Relaxed structures from a DFT study of these cases:
- an O vacancy with added F near the interface of amorphous Al2O3 on β-Ga2O3(-201)
- an O vacancy near the interface of amorphous Al2O3 on β-Ga2O3(-201)

They can include metastable forms and reference structures, such as a clean host or a free molecule. Learned potentials proposed many of the starting structures, and made any amorphous part.

A periodic cell (Al48FGa60O162, charge +1), relaxed in r2SCAN:
271
Lattice="10.5862 0 0 0.3246 10.5813 0 0 0 25.3893" pbc="T T T"
Ga 5.996 8.656 0.109
Ga 3.712 6.631 0.188
Ga 9.905 2.229 0.318
Ga 7.845 0.116 0.388
Ga 1.718 4.215 0.416
O 3.403 4.834 0.817
O 5.477 6.917 0.783
O 7.627 9.053 1.037
O 1.006 2.656 1.075
O 6.241 3.997 1.129
O 0.422 5.488 1.061
O 8.424 6.117 1.137
O 4.79 9.921 1.086
O 9.612 0.438 1.166
O 3.901 1.889 1.211
O 6.676 1.401 1.255
O 2.646 7.655 1.269
O 10.524 8.451 1.281
O 1.868 10.397 1.277
O 8.857 3.353 1.401
Ga 6.494 5.843 1.988
Ga 4.369 3.736 2.065
Ga 8.737 7.972 2.131
Ga 3.242 9.245 2.124
Ga 2.109 1.573 2.179
Ga 1.078 7.145 2.217
Ga 5.094 0.769 2.386
Ga 7.304 2.865 2.446
Ga 9.434 4.912 2.44
Ga 10.887 10.069 2.587
O 4.978 5.276 3.124
O 7.176 7.311 3.149
O 3.324 0.347 3.238
O 2.799 3.169 3.166
O 9.933 6.678 3.243
O 5.529 2.514 3.289
O 7.705 4.619 3.3
O 2.103 6.002 3.428
O 4.315 8.158 3.409
O 1.536 8.795 3.374
O 9.325 9.368 3.44
O 0.68 1.029 3.468
O 6.48 10.221 3.477
O 8.368 1.721 3.566
O 10.556 3.906 3.565
Ga 3.818 6.462 3.941
Ga 6.025 8.493 3.94
Ga 7.847 0.039 4.053
Ga 10.058 2.226 4.09
Ga 1.697 4.325 4.064
Ga 3.134 0.534 5.071
Ga 5.38 2.667 5.143
Ga 7.587 4.75 5.131
Ga 9.778 6.867 5.102
Ga 1.446 8.923 5.204
O 4.858 0.953 5.545
O 7.117 3.058 5.624
O 9.268 5.204 5.714
O 0.859 7.283 5.737
O 3.117 9.428 5.721
O 7.737 0.096 5.901
O 9.918 2.377 5.948
O 4.228 3.831 5.931
O 1.507 4.49 5.935
O 6.394 5.891 5.895
O 3.682 6.602 5.863
O 5.939 8.658 5.87
O 10.89 10.175 5.942
O 2.073 1.73 5.953
O 8.633 8.007 6.019
Ga 6.183 10.416 6.673
Ga 8.219 2.042 6.848
Ga 4.843 5.353 6.945
Ga 7.058 7.342 6.887
Ga 4.094 8.33 6.941
Ga 9.362 9.588 6.873
Ga 0.556 1.143 7
Ga 2.692 3.249 6.981
Ga 10.312 4.16 6.976
Ga 1.906 6.229 6.951
O 6.506 1.452 7.472
O 9.295 0.773 7.948
O 4.786 9.894 7.909
O 0.924 2.909 7.989
O 8.735 3.548 7.973
O 3.115 5.022 7.993
O 0.344 5.68 7.995
O 5.309 7.122 7.951
O 2.531 7.783 7.954
F 7.436 9.273 8.106
O 1.599 0.058 8.204
O 3.753 2.179 8.197
O 5.91 4.293 8.202
O 8.072 6.406 8.212
O 10.266 8.552 8.202
Ga 3.307 0.481 8.776
Ga 7.597 4.723 8.826
Ga 9.767 6.871 8.784
Ga 1.388 8.975 8.776
O 6.545 1.379 8.915
Ga 5.291 2.763 8.978
Ga 9.115 0.989 9.824
Ga 5.151 7.279 9.838
Ga 0.779 3.067 9.866
Ga 2.959 5.184 9.875
Ga 7.3 9.443 10.07
O 0.264 1.375 10.352
O 2.49 3.489 10.399
O 4.665 5.606 10.422
O 6.853 7.71 10.38
O 9.03 9.855 10.371
O 3.111 0.661 10.627
O 10.2 4.272 10.623
O 1.803 6.379 10.648
O 9.649 7.025 10.643
O 3.989 8.477 10.603
O 1.237 9.117 10.625
O 7.46 4.912 10.681
O 5.814 0.012 10.809
O 8.053 2.142 10.781
O 5.233 2.859 10.81
Ga 1.315 0.325 11.596
Ga 3.495 2.469 11.746
Ga 8.663 3.706 11.713
Ga 0.238 5.802 11.682
Ga 7.87 6.654 11.701
Ga 2.435 7.906 11.661
Ga 10.069 8.775 11.659
Ga 4.573 10.016 11.714
Ga 6.452 1.598 11.782
Ga 5.654 4.578 11.784
O 1.93 1.846 12.623
O 8.479 8.231 12.61
O 10.681 10.327 12.607
O 4.071 4.031 12.73
O 6.301 6.12 12.701
O 2.842 9.646 12.673
O 4.675 1.226 12.789
O 6.899 3.35 12.801
O 9.094 5.456 12.774
O 0.656 7.569 12.779
O 7.503 0.471 12.898
O 9.707 2.628 12.879
O 1.271 4.72 12.852
O 3.435 6.892 12.949
O 5.649 8.925 12.873
Ga 9.21 0.939 13.364
Ga 0.808 3.047 13.428
Ga 2.911 5.221 13.503
Ga 5.129 7.293 13.505
Ga 7.336 9.373 13.452
Al 2.762 9.767 14.452
Al 4.642 1.237 14.587
Al 6.865 3.417 14.599
Al 9.116 5.527 14.61
Al 0.541 7.669 14.606
O 6.275 1.789 15.034
O 4.419 10.171 14.963
O 1.271 0.291 15.145
O 8.533 3.909 15.093
O 10.755 6 15.113
O 9.077 1.012 15.201
O 5.641 4.576 15.238
O 2.143 8.264 15.162
O 0.735 2.968 15.25
O 2.853 5.097 15.302
O 7.986 6.713 15.312
O 5.298 7.392 15.341
O 7.243 9.506 15.281
O 3.497 2.346 15.384
O 9.963 8.785 15.391
Al 1.834 1.749 16.041
Al 6.417 6.113 15.965
Al 7.292 0.7 16.135
Al 4.043 3.933 16.119
Al 9.623 2.761 16.227
Al 5.537 9.071 16.186
Al 10.487 10.381 16.177
Al 8.446 8.313 16.435
Al 1.334 5.17 16.464
Al 2.324 8.325 16.975
O 5.62 0.143 17.068
O 0.099 1.403 17.136
O 7.96 2.285 17.064
O 10.451 4.202 17.2
O 8.707 10.219 17.245
O 1.484 6.798 17.344
O 6.73 8.074 17.341
O 3.932 9.059 17.276
O 6.939 5.25 17.405
O 1.023 9.479 17.446
O 2.629 4.182 17.451
O 2.591 1.05 17.562
O 5.086 3.524 17.675
O 9.3 7.2 17.701
Al 4.073 0.151 17.931
Al 6.965 3.41 18.109
Al 1.061 0.439 18.294
Al 8.223 5.934 18.371
Al 3.801 4.111 18.735
Al 0.317 7.414 18.689
Al 7.787 0.526 18.835
Al 10.207 4.092 18.932
O 8.455 4.246 19.011
Al 6.624 8.256 19.118
O 6.622 1.901 19.168
O 10.694 5.74 19.555
O 2.105 7.899 19.616
O 4.364 0.435 19.676
O 4.174 5.555 19.666
O 7.484 6.796 19.722
O 4.924 8.327 19.718
O 7.541 9.619 19.713
O 9.148 0.672 19.89
O 0.464 2.856 19.856
O 10.302 8.575 19.92
O 1.172 0.159 19.958
O 3.49 2.926 20.006
Al 3.606 7.167 20.118
Al 5.212 2.052 20.276
Al 1.94 3.049 20.814
Al 1.237 9.09 20.843
Al 4.416 9.7 20.797
Al 10.534 1.256 20.9
Al 9.061 9.585 20.861
O 5.82 3.707 20.959
Al 5.037 5.286 21.332
Al 0.335 5.807 21.299
Al 7.995 6.473 21.388
O 1.67 4.64 21.663
O 9.253 5.221 21.837
O 4.093 6.847 21.805
O 2.919 9.406 21.764
O 1.581 1.802 21.948
O 8.656 8.01 21.916
O 10.609 10.22 21.921
O 5.409 1.459 21.972
O 0.922 7.307 21.991
O 6.417 6.219 22.073
O 5.542 9.302 22.094
O 9.507 2.189 22.23
O 8.154 10.527 22.313
Al 6.172 0.052 22.735
Al 5.624 3.123 22.747
O 4.307 4.395 22.766
Al 5.497 7.62 22.818
Al 8.909 3.717 22.881
Al 9.272 0.625 23.199
Al 2.663 4.736 23.154
O 7.213 3.686 23.476
Al 3.125 9.382 23.547
Al 1.759 1.691 23.664
Al 1.001 7.346 23.72
Al 8.643 8.266 23.659
O 6.936 7.938 23.987
O 3.077 0.503 24.09
O 2.086 3.378 24.14
O 2.204 6.099 24.214
O 9.888 7.02 24.225
O 4.286 8.125 24.192
O 1.547 8.926 24.25
O 0.256 1.004 24.349
O 5.293 2.4 24.395
O 9.778 4.114 24.398
O 9.425 9.704 24.395
O 6.232 10.479 24.498
O 8.278 1.651 24.668
Al 4.513 0.953 25.118
Al 6.844 2.864 25.116
Al 9.612 5.633 25.269
Al 0.481 9.914 25.385

A periodic cell (Al48FGa60O162, charge +1), relaxed in r2SCAN:
271
Lattice="10.5862 0 0 0.3246 10.5813 0 0 0 25.3893" pbc="T T T"
Al 0.475 9.924 0.005
Ga 5.991 8.668 0.113
Ga 3.706 6.646 0.19
Ga 9.903 2.24 0.323
Ga 7.841 0.129 0.394
Ga 1.715 4.225 0.421
O 3.401 4.846 0.811
O 5.472 6.929 0.779
O 7.621 9.066 1.037
O 1.006 2.666 1.077
O 6.243 4.011 1.126
O 0.418 5.499 1.062
O 8.416 6.122 1.143
O 4.784 9.938 1.086
O 9.605 0.453 1.167
O 3.9 1.903 1.214
O 6.674 1.417 1.253
O 2.637 7.671 1.266
O 10.505 8.469 1.287
O 1.862 10.414 1.287
O 8.858 3.363 1.407
Ga 6.494 5.859 1.987
Ga 4.369 3.748 2.056
Ga 8.725 7.997 2.148
Ga 3.235 9.261 2.131
Ga 2.102 1.589 2.198
Ga 1.068 7.161 2.214
Ga 5.089 0.784 2.389
Ga 7.306 2.877 2.447
Ga 9.43 4.919 2.449
Ga 10.867 10.095 2.598
O 4.977 5.285 3.115
O 7.167 7.33 3.145
O 2.799 3.187 3.164
O 9.929 6.69 3.24
O 3.327 0.368 3.252
O 5.532 2.534 3.284
O 7.705 4.621 3.318
O 2.099 6.013 3.424
O 4.318 8.169 3.396
O 1.512 8.805 3.363
O 0.663 1.052 3.477
O 9.3 9.41 3.455
O 6.477 10.246 3.484
O 8.355 1.744 3.593
O 10.552 3.914 3.579
Ga 3.818 6.474 3.925
Ga 6.024 8.517 3.953
Ga 7.824 0.073 4.106
Ga 10.045 2.24 4.133
Ga 1.696 4.336 4.068
Ga 3.163 0.531 5.098
Ga 5.383 2.703 5.126
Ga 9.792 6.858 5.096
Ga 7.597 4.738 5.152
Ga 1.424 8.928 5.189
O 4.88 1.003 5.571
O 7.099 3.064 5.689
O 9.275 5.205 5.725
O 0.868 7.28 5.736
O 3.1 9.414 5.665
O 3.696 6.601 5.849
O 4.229 3.844 5.939
O 1.512 4.484 5.939
O 6.404 5.894 5.897
O 5.961 8.691 5.86
O 10.881 10.182 5.941
O 7.707 0.166 5.973
O 2.077 1.723 5.96
O 9.891 2.376 5.989
O 8.657 8.025 5.968
Ga 7.069 7.376 6.84
Ga 6.206 10.561 6.771
Ga 1.915 6.225 6.948
Ga 4.11 8.323 6.861
Ga 9.366 9.584 6.874
Ga 0.558 1.14 7.009
Ga 8.145 2.039 6.96
Ga 2.709 3.234 6.992
Ga 10.314 4.142 6.973
Ga 4.858 5.356 6.956
O 4.698 9.918 7.733
O 6.557 1.467 7.837
O 5.314 7.141 7.943
O 2.553 7.78 7.942
O 9.324 0.755 7.973
O 0.935 2.9 7.992
O 8.747 3.571 8.005
O 3.12 5.02 7.985
O 0.358 5.666 7.997
F 7.546 9.152 8.001
O 1.607 0.063 8.233
O 3.761 2.159 8.217
O 5.907 4.297 8.216
O 8.078 6.437 8.199
O 10.282 8.545 8.205
Ga 3.342 0.452 8.794
Ga 5.452 2.596 8.794
Ga 7.586 4.761 8.799
Ga 9.786 6.859 8.771
Ga 1.41 8.966 8.767
O 5.943 10.498 9.614
Ga 9.159 0.953 9.832
Ga 5.125 7.299 9.814
Ga 0.788 3.055 9.853
Ga 2.971 5.158 9.855
Ga 7.372 9.311 9.934
O 0.277 1.37 10.379
O 2.49 3.473 10.392
O 4.662 5.621 10.403
O 6.834 7.671 10.408
O 9.023 9.837 10.384
O 7.999 2.13 10.644
O 10.208 4.26 10.611
O 1.811 6.353 10.646
O 9.652 7.015 10.641
O 3.99 8.481 10.643
O 1.244 9.102 10.63
O 3.136 0.63 10.66
O 5.299 2.759 10.667
O 7.463 4.905 10.67
O 6.23 10.555 11.067
Ga 1.315 0.307 11.61
Ga 8.675 3.684 11.648
Ga 3.513 2.428 11.677
Ga 5.669 4.578 11.69
Ga 0.245 5.784 11.677
Ga 7.875 6.635 11.722
Ga 2.429 7.871 11.665
Ga 10.078 8.748 11.664
Ga 6.482 1.684 11.833
Ga 4.514 9.989 11.82
O 1.941 1.833 12.615
O 4.105 4 12.639
O 8.483 8.22 12.619
O 10.677 10.308 12.608
O 6.302 6.087 12.699
O 2.817 9.624 12.711
O 4.672 1.244 12.808
O 9.693 2.6 12.829
O 6.911 3.349 12.774
O 1.278 4.696 12.841
O 9.104 5.441 12.765
O 0.663 7.553 12.783
O 7.508 0.484 12.912
O 5.643 8.905 12.915
O 3.439 6.86 12.95
Ga 9.221 0.92 13.38
Ga 0.799 3.025 13.403
Ga 2.938 5.167 13.466
Ga 5.133 7.254 13.513
Ga 7.344 9.371 13.452
Al 2.756 9.758 14.487
Al 4.635 1.245 14.601
Al 6.865 3.421 14.588
Al 9.119 5.521 14.602
Al 0.547 7.661 14.614
O 6.274 1.796 15.029
O 4.416 10.176 14.967
O 8.533 3.903 15.076
O 10.756 5.992 15.111
O 1.26 0.285 15.154
O 9.078 1.01 15.207
O 0.715 2.949 15.226
O 5.641 4.574 15.228
O 2.144 8.253 15.182
O 2.855 5.071 15.27
O 7.988 6.706 15.307
O 5.298 7.383 15.349
O 7.246 9.507 15.282
O 3.488 2.348 15.392
O 9.965 8.78 15.394
Al 1.82 1.748 16.042
Al 6.421 6.107 15.965
Al 7.289 0.703 16.138
Al 4.041 3.933 16.121
Al 9.621 2.759 16.223
Al 5.538 9.068 16.188
Al 10.482 10.377 16.191
Al 8.446 8.311 16.436
Al 1.338 5.172 16.454
Al 2.323 8.321 16.998
O 5.618 0.149 17.061
O 0.099 1.406 17.139
O 7.958 2.289 17.058
O 10.461 4.196 17.192
O 8.708 10.222 17.247
O 1.479 6.793 17.344
O 6.733 8.079 17.343
O 3.932 9.062 17.277
O 2.638 4.199 17.443
O 6.939 5.249 17.405
O 1.02 9.48 17.455
O 2.587 1.05 17.56
O 5.087 3.526 17.673
O 9.298 7.199 17.701
Al 4.072 0.155 17.931
Al 6.967 3.41 18.108
Al 1.06 0.444 18.301
Al 8.222 5.934 18.375
Al 3.804 4.119 18.735
Al 0.312 7.413 18.692
Al 7.79 0.528 18.841
Al 10.213 4.092 18.927
O 8.46 4.245 19.004
Al 6.624 8.259 19.122
O 6.623 1.903 19.166
O 10.693 5.741 19.554
O 2.106 7.905 19.606
O 4.363 0.441 19.674
O 4.175 5.563 19.663
O 7.484 6.798 19.725
O 4.924 8.334 19.718
O 7.543 9.621 19.715
O 9.153 0.676 19.89
O 0.469 2.858 19.852
O 10.3 8.577 19.922
O 1.174 0.161 19.963
O 3.488 2.932 20.002
Al 3.606 7.174 20.119
Al 5.211 2.058 20.275
Al 1.941 3.055 20.817
Al 1.235 9.092 20.847
Al 4.415 9.707 20.799
Al 10.536 1.261 20.906
Al 9.062 9.59 20.869
O 5.818 3.713 20.955
Al 5.036 5.293 21.333
Al 0.332 5.811 21.301
Al 7.993 6.481 21.395
O 1.669 4.647 21.663
O 9.25 5.227 21.837
O 4.091 6.853 21.804
O 2.918 9.409 21.765
O 8.653 8.018 21.922
O 10.607 10.225 21.923
O 5.406 1.465 21.97
O 1.58 1.809 21.95
O 0.92 7.314 21.989
O 6.414 6.226 22.076
O 5.544 9.308 22.091
O 9.507 2.196 22.23
O 8.152 10.539 22.312
Al 6.17 0.06 22.738
Al 5.62 3.127 22.747
O 4.302 4.399 22.761
Al 5.493 7.628 22.822
Al 8.906 3.723 22.884
Al 9.269 0.634 23.204
Al 2.66 4.745 23.157
O 7.208 3.692 23.473
Al 3.118 9.391 23.55
Al 1.755 1.701 23.669
Al 0.995 7.355 23.721
Al 8.639 8.274 23.668
O 6.931 7.948 23.989
O 3.072 0.513 24.091
O 2.08 3.388 24.141
O 2.201 6.111 24.211
O 9.883 7.026 24.228
O 4.28 8.137 24.19
O 1.54 8.935 24.252
O 0.252 1.013 24.351
O 5.287 2.407 24.394
O 9.772 4.124 24.4
O 9.42 9.714 24.397
O 6.226 10.488 24.498
O 8.276 1.662 24.667
Al 4.508 0.961 25.123
Al 6.838 2.871 25.117
Al 9.604 5.64 25.276

A periodic cell (Al48FGa60O162, net moment 1 μB), relaxed in r2SCAN:
271
Lattice="10.5862 0 0 0.3246 10.5813 0 0 0 25.3893" pbc="T T T"
Al 0.463 9.922 0.009
Ga 5.973 8.667 0.114
Ga 3.686 6.641 0.205
Ga 9.878 2.243 0.33
Ga 7.828 0.134 0.401
Ga 1.694 4.221 0.43
O 3.382 4.841 0.809
O 5.454 6.927 0.774
O 7.612 9.063 1.016
O 0.985 2.656 1.066
O 6.203 4.01 1.144
O 0.406 5.503 1.052
O 8.394 6.125 1.14
O 4.769 9.938 1.084
O 9.593 0.457 1.161
O 6.653 1.425 1.242
O 3.881 1.897 1.218
O 2.616 7.678 1.266
O 10.498 8.481 1.281
O 1.852 10.413 1.286
O 8.806 3.38 1.378
Ga 6.462 5.867 2.012
Ga 4.346 3.747 2.074
Ga 3.219 9.261 2.146
Ga 2.084 1.583 2.201
Ga 1.046 7.171 2.222
Ga 8.7 8.006 2.155
Ga 5.073 0.779 2.404
Ga 7.27 2.889 2.468
Ga 9.384 4.934 2.461
Ga 10.853 10.092 2.603
O 2.768 3.19 3.145
O 4.941 5.296 3.118
O 7.132 7.346 3.139
O 9.908 6.711 3.22
O 3.313 0.363 3.263
O 5.503 2.513 3.309
O 7.667 4.633 3.331
O 2.079 6.015 3.41
O 4.295 8.173 3.401
O 1.497 8.816 3.387
O 9.276 9.419 3.436
O 0.645 1.05 3.468
O 10.534 3.904 3.529
O 6.471 10.234 3.474
O 8.339 1.744 3.553
Ga 3.788 6.484 3.945
Ga 1.666 4.341 4.048
Ga 5.996 8.519 3.994
Ga 7.81 0.082 4.119
Ga 10.02 2.24 4.113
Ga 3.173 0.515 5.115
Ga 9.758 6.903 5.088
Ga 5.371 2.634 5.177
Ga 7.572 4.773 5.19
Ga 1.383 8.95 5.228
O 4.88 0.931 5.632
O 9.292 5.221 5.635
O 7.078 3.076 5.679
O 0.853 7.277 5.719
O 3.067 9.426 5.73
O 4.217 3.834 5.917
O 1.499 4.481 5.913
O 6.414 5.966 5.922
O 3.667 6.601 5.853
O 8.607 8.042 5.94
O 5.866 8.701 5.879
O 7.715 0.234 5.952
O 2.075 1.714 5.956
O 9.894 2.357 5.952
O 10.802 10.156 5.983
Ga 10.322 4.166 6.903
Ga 4.858 5.374 6.921
Ga 1.901 6.236 6.941
Ga 4.095 8.35 6.927
Ga 6.233 10.452 6.894
Ga 0.511 1.142 6.955
Ga 8.09 2.045 6.971
Ga 2.697 3.244 6.978
Ga 7.059 7.47 6.962
Ga 9.224 9.58 6.956
O 6.455 1.419 7.815
O 8.757 3.669 7.809
O 2.528 7.778 7.946
O 9.293 0.802 8
O 0.92 2.902 7.976
O 3.096 5.024 7.971
O 0.354 5.671 7.983
O 5.275 7.132 7.959
O 7.457 9.227 7.972
O 4.704 9.886 7.96
O 1.534 0.072 8.214
O 3.735 2.205 8.231
O 5.857 4.354 8.192
O 8.068 6.413 8.237
O 10.262 8.532 8.216
Ga 3.243 0.514 8.747
Ga 5.457 2.639 8.796
Ga 7.581 4.709 8.806
Ga 9.769 6.845 8.776
Ga 1.385 8.958 8.754
F 7.348 2.828 9.482
Ga 9.304 0.797 9.833
Ga 0.774 3.062 9.826
Ga 2.981 5.152 9.834
Ga 5.169 7.25 9.82
Ga 7.328 9.379 9.825
O 0.348 1.359 10.402
O 2.462 3.488 10.409
O 4.665 5.591 10.434
O 6.84 7.714 10.425
O 9.033 9.764 10.41
O 5.873 0.019 10.62
O 3.124 0.628 10.622
O 10.187 4.228 10.638
O 1.829 6.341 10.65
O 4.003 8.437 10.605
O 1.254 9.091 10.622
O 5.233 2.752 10.705
O 7.489 4.951 10.72
O 9.674 6.984 10.657
O 8.226 1.917 10.952
Ga 1.372 0.274 11.628
Ga 2.456 7.872 11.647
Ga 4.636 9.972 11.61
Ga 3.513 2.429 11.653
Ga 5.682 4.544 11.711
Ga 0.27 5.771 11.668
Ga 7.866 6.65 11.693
Ga 10.088 8.715 11.666
Ga 6.391 1.52 11.758
Ga 8.68 3.757 11.777
O 1.989 1.809 12.643
O 10.694 10.296 12.604
O 4.711 1.159 12.749
O 4.117 3.967 12.684
O 6.311 6.075 12.722
O 8.524 8.166 12.668
O 2.87 9.606 12.666
O 6.922 3.299 12.751
O 9.124 5.425 12.801
O 0.683 7.537 12.783
O 5.673 8.917 12.834
O 7.505 0.442 12.886
O 9.716 2.595 12.884
O 1.29 4.687 12.853
O 3.448 6.858 12.95
Ga 9.22 0.898 13.365
Ga 0.839 3.006 13.405
Ga 7.361 9.332 13.428
Ga 2.957 5.163 13.463
Ga 5.145 7.277 13.472
Al 2.782 9.731 14.438
Al 4.652 1.203 14.55
Al 6.87 3.388 14.56
Al 9.133 5.502 14.623
Al 0.558 7.642 14.601
O 6.283 1.763 15.009
O 4.436 10.143 14.952
O 1.285 0.252 15.139
O 8.532 3.88 15.084
O 0.184 5.977 15.123
O 9.081 0.983 15.197
O 0.74 2.927 15.232
O 5.652 4.538 15.22
O 2.158 8.236 15.163
O 2.87 5.053 15.271
O 8.001 6.685 15.324
O 5.318 7.376 15.318
O 7.254 9.485 15.265
O 3.513 2.309 15.367
O 9.978 8.757 15.393
Al 6.421 6.08 15.935
Al 1.845 1.715 16.02
Al 7.298 0.673 16.12
Al 4.052 3.9 16.104
Al 9.634 2.732 16.218
Al 5.55 9.05 16.172
Al 10.493 10.352 16.177
Al 1.352 5.153 16.449
Al 8.452 8.294 16.431
Al 2.334 8.307 16.971
O 5.632 0.128 17.058
O 0.104 1.375 17.126
O 7.965 2.256 17.064
O 10.466 4.176 17.187
O 8.715 10.197 17.236
O 1.498 6.778 17.345
O 6.737 8.071 17.34
O 3.942 9.043 17.267
O 2.64 4.167 17.434
O 6.926 5.241 17.398
O 1.031 9.457 17.449
O 2.597 1.03 17.551
O 5.088 3.505 17.666
O 9.305 7.185 17.701
Al 4.084 0.136 17.922
Al 6.967 3.396 18.096
Al 1.068 0.423 18.291
Al 8.209 5.931 18.365
Al 3.805 4.104 18.726
Al 0.322 7.408 18.689
Al 7.79 0.526 18.821
Al 10.211 4.091 18.921
O 8.458 4.241 18.989
Al 6.621 8.258 19.115
O 6.62 1.899 19.166
O 10.699 5.733 19.552
O 2.1 7.894 19.616
O 4.364 0.431 19.667
O 4.172 5.551 19.656
O 7.479 6.794 19.72
O 4.919 8.328 19.71
O 7.541 9.62 19.704
O 9.149 0.675 19.879
O 0.465 2.857 19.851
O 10.296 8.572 19.918
O 1.17 0.156 19.957
O 3.485 2.925 20
Al 3.603 7.164 20.112
Al 5.21 2.052 20.276
Al 1.937 3.053 20.818
Al 1.228 9.087 20.849
Al 4.409 9.7 20.795
Al 10.529 1.259 20.9
Al 9.055 9.59 20.864
O 5.814 3.707 20.959
Al 5.03 5.285 21.333
Al 0.326 5.807 21.301
Al 7.986 6.481 21.392
O 1.664 4.645 21.664
O 9.241 5.224 21.829
O 4.086 6.846 21.796
O 2.913 9.409 21.764
O 8.643 8.019 21.921
O 10.598 10.224 21.914
O 5.395 1.461 21.971
O 1.572 1.807 21.95
O 0.906 7.312 21.991
O 6.407 6.224 22.071
O 5.544 9.302 22.079
O 9.496 2.196 22.223
O 8.143 10.542 22.302
Al 6.162 0.055 22.737
Al 5.611 3.122 22.757
O 4.293 4.393 22.759
Al 5.483 7.627 22.821
Al 8.893 3.72 22.886
Al 9.258 0.633 23.206
Al 2.652 4.743 23.164
O 7.197 3.692 23.482
Al 3.106 9.393 23.553
Al 1.742 1.701 23.673
Al 0.982 7.354 23.726
Al 8.627 8.27 23.672
O 6.918 7.944 23.985
O 3.061 0.514 24.091
O 2.067 3.389 24.142
O 2.197 6.117 24.204
O 9.868 7.021 24.227
O 4.27 8.14 24.182
O 1.527 8.936 24.248
O 0.238 1.01 24.345
O 5.278 2.404 24.399
O 9.765 4.127 24.391
O 9.412 9.711 24.388
O 6.209 10.483 24.492
O 8.263 1.655 24.658
Al 4.497 0.956 25.134
Al 6.826 2.869 25.141
Al 9.588 5.636 25.282
